Relaxed surfaces of Se4S3Ta21 (Pmm2)

Miller indices refer to the conventional cell with roughly a = 3.3 Å, b = 23.3 Å, c = 13.2 Å. A slab's termination, or an adsorbate's site, needn't be the most stable one. Unless it was free, the lattice is the bulk crystal's, which may come from another functional.

A (131) slab (24 S, 32 Se and 168 Ta atoms), relaxed in r2SCAN with the first 154 atoms held:
224
Lattice="13.791 0 0 2.4153 25.292 0 0 0 31.6448" pbc="T T F"
Ta 7.032 7.248 11.658
Ta 5.829 12.64 11.714
Ta 13.36 3.609 11.853
Ta 12.147 8.967 11.892
Se 5.025 17.997 11.863
Ta 10.998 14.345 11.956
Ta 9.78 19.736 12.008
Ta 5.048 5.24 12.148
S 1.777 16.102 12.059
Ta 8.658 25.129 12.086
Ta 11.366 1.549 12.319
Se 4.22 10.594 12.289
Ta 10.199 6.951 12.389
Ta 8.971 12.342 12.437
S 0.975 8.724 12.497
Ta 7.827 17.727 12.506
Ta 6.658 23.116 12.57
Se 3.451 3.192 12.727
Ta 14.18 14.041 12.688
Ta 12.952 19.427 12.734
Ta 11.823 24.829 12.814
Ta 8.181 4.939 12.868
Ta 7.022 10.329 12.935
Se 0.333 1.285 12.953
Ta 5.829 15.72 12.993
Ta 13.379 6.667 13.128
Se 5.036 21.078 13.145
Ta 12.145 12.041 13.168
Ta 10.999 17.419 13.233
S 15.571 19.17 13.334
Ta 9.792 22.819 13.291
Ta 6.242 2.922 13.367
Ta 5.03 8.32 13.422
Ta 14.97 24.476 13.516
Ta 11.341 4.649 13.599
Se 4.218 13.676 13.569
Ta 10.194 10.031 13.666
Ta 8.971 15.418 13.715
S 14.763 11.792 13.77
Ta 7.837 20.806 13.787
Ta 4.25 0.911 13.854
Se 3.426 6.271 13.998
Ta 14.179 17.109 13.962
Ta 12.951 22.505 14.013
Ta 9.407 2.617 14.093
Ta 8.17 8.024 14.146
S 13.955 4.422 14.21
Ta 7.019 13.408 14.213
Ta 5.835 18.799 14.273
Ta 13.374 9.733 14.4
Ta 12.145 15.113 14.444
Se 5.062 24.151 14.428
Ta 11.004 20.498 14.513
Ta 7.388 0.611 14.575
Ta 6.227 6.008 14.644
S 15.565 22.233 14.604
Ta 5.024 11.4 14.7
Ta 12.555 2.369 14.839
Se 4.22 16.757 14.849
Ta 11.342 7.727 14.878
Ta 10.193 13.105 14.942
S 14.763 14.862 15.045
Ta 8.975 18.496 14.994
Ta 4.243 4 15.134
Ta 7.853 23.889 15.072
Ta 14.184 20.175 15.236
Ta 10.561 0.308 15.305
Se 3.415 9.353 15.275
Ta 9.394 5.711 15.375
Ta 8.166 11.102 15.423
S 13.961 7.484 15.483
Ta 7.022 16.487 15.492
Ta 5.853 21.876 15.556
Se 2.646 1.952 15.713
Ta 13.375 12.801 15.674
Ta 12.147 18.187 15.721
Ta 11.018 23.589 15.801
Se 13.319 0.045 15.939
Ta 7.376 3.699 15.854
Ta 6.217 9.089 15.921
Ta 5.024 14.48 15.979
Ta 12.573 5.426 16.114
Se 4.231 19.838 16.131
Ta 11.34 10.801 16.154
Ta 10.194 16.179 16.22
S 14.766 17.929 16.32
Ta 8.986 21.578 16.277
Ta 5.437 1.681 16.353
Ta 4.224 7.08 16.408
Ta 14.165 23.236 16.503
Ta 10.536 3.409 16.586
Se 3.413 12.435 16.555
Ta 9.389 8.79 16.652
Ta 8.166 14.178 16.701
S 13.958 10.552 16.756
Ta 7.032 19.566 16.773
Ta 5.86 24.963 16.84
Ta 13.374 15.869 16.948
Se 2.621 5.031 16.984
Ta 12.146 21.265 16.999
Ta 8.602 1.377 17.08
Ta 7.365 6.784 17.132
S 13.15 3.182 17.196
Ta 6.214 12.168 17.199
Ta 5.03 17.559 17.259
Ta 12.569 8.493 17.386
Ta 11.34 13.873 17.43
Se 4.257 22.911 17.414
Ta 10.199 19.258 17.499
Ta 5.422 4.768 17.63
S 14.76 20.993 17.591
Ta 8.998 24.663 17.561
Ta 4.219 10.16 17.686
Ta 11.75 1.129 17.825
Se 3.415 15.517 17.835
Ta 10.537 6.487 17.864
Ta 9.388 11.865 17.929
S 13.958 13.622 18.031
Ta 8.17 17.255 17.98
Ta 3.438 2.759 18.12
Ta 7.047 22.649 18.058
Ta 13.379 18.935 18.223
Se 2.61 8.113 18.262
Ta 12.171 24.36 18.291
Ta 8.589 4.471 18.361
Ta 7.361 9.862 18.409
S 13.155 6.244 18.469
Ta 6.217 15.246 18.478
Ta 5.048 20.636 18.542
Se 1.841 0.712 18.699
Ta 12.57 11.561 18.66
Ta 11.342 16.946 18.707
Ta 6.571 2.459 18.84
Ta 10.212 22.349 18.787
Ta 5.412 7.849 18.907
Se 14.929 24.097 18.925
Ta 4.219 13.24 18.965
Ta 11.768 4.186 19.1
Ta 10.535 9.56 19.14
Se 3.426 18.597 19.117
Ta 9.389 14.939 19.206
Ta 4.632 0.441 19.339
S 13.961 16.689 19.306
Ta 8.181 20.338 19.263
Se 2.608 11.195 19.541
Ta 13.36 21.996 19.489
Ta 9.731 2.168 19.572
Ta 8.584 7.55 19.638
S 13.152 9.312 19.743
Ta 7.361 12.938 19.687
Ta 6.227 18.326 19.76
Ta 5.055 23.723 19.826
Ta 12.569 14.629 19.934
Ta 11.341 20.025 19.985
Se 5.634 8.547 7.719
Ta 7.167 10.776 7.706
Ta 9.872 10.684 8.375
Ta 8.083 8.507 8.737
Ta 7.13 13.76 8.876
Ta 12.746 10.388 9.029
Se 5.228 11.841 9.201
Ta 6.068 6.497 9.285
S 1.299 9.791 9.262
Se 4.78 4.224 9.41
Ta 11.029 8.25 9.488
Ta 9.814 13.516 9.477
Ta 8.984 6.188 9.99
Ta 7.891 11.524 10.078
Ta 12.758 12.968 10.108
Ta 7.032 16.876 10.164
Ta 13.967 7.875 10.288
Ta 7.208 4.124 10.426
Ta 5.839 9.536 10.36
Se 5.245 14.944 10.406
Ta 12.021 5.859 10.603
S 1.378 13.105 10.612
S 0.705 5.538 10.842
Ta 10.904 11.237 10.818
Ta 9.747 16.634 10.848
Se 4.242 7.481 10.948
Ta 5.172 2.192 11.011
Se 6.257 25.18 11.038
Ta 10.252 3.843 11.218
Ta 9.029 9.233 11.231
Ta 7.899 14.63 11.272
Ta 14.181 10.987 11.38
Ta 6.959 20.026 11.483
Ta 8.165 1.853 11.707
Ta 12.956 16.3 11.731
Ta 5.436 11.003 19.922
Ta 7.827 0.133 19.952
Ta 11.477 7.276 20.129
Ta 4.194 16.289 20.346
S 12.063 2.067 20.398
Ta 10.467 12.659 20.352
Ta 9.359 18.051 20.415
Ta 8.152 23.432 20.429
S 13.968 19.775 20.569
Ta 13.257 25.121 20.629
Ta 8.639 10.646 20.789
Ta 7.483 16.055 20.84
Ta 6.349 21.426 21.032
S 13.01 12.384 21.098
Se 3.739 21.875 21.058
Se 3.066 14.119 21.172
Ta 12.609 17.717 21.236
Ta 11.216 23.153 21.221
Ta 11.431 10.454 21.428
Ta 4.44 19.419 21.44
Ta 5.635 14.317 21.527
Ta 10.504 15.764 21.545
Ta 9.419 21.101 21.659
Ta 7.368 19.056 22.15
Ta 8.616 13.788 22.175
Se 13.667 23.023 22.178
S 13.044 15.453 22.294
Ta 12.392 20.727 22.305
Ta 5.645 16.937 22.606
Se 3.143 17.515 22.587
Ta 11.359 13.533 22.686
Ta 10.342 18.783 22.893
Ta 8.579 16.62 23.269
S 12.749 18.7 23.686
Ta 11.372 16.559 23.848
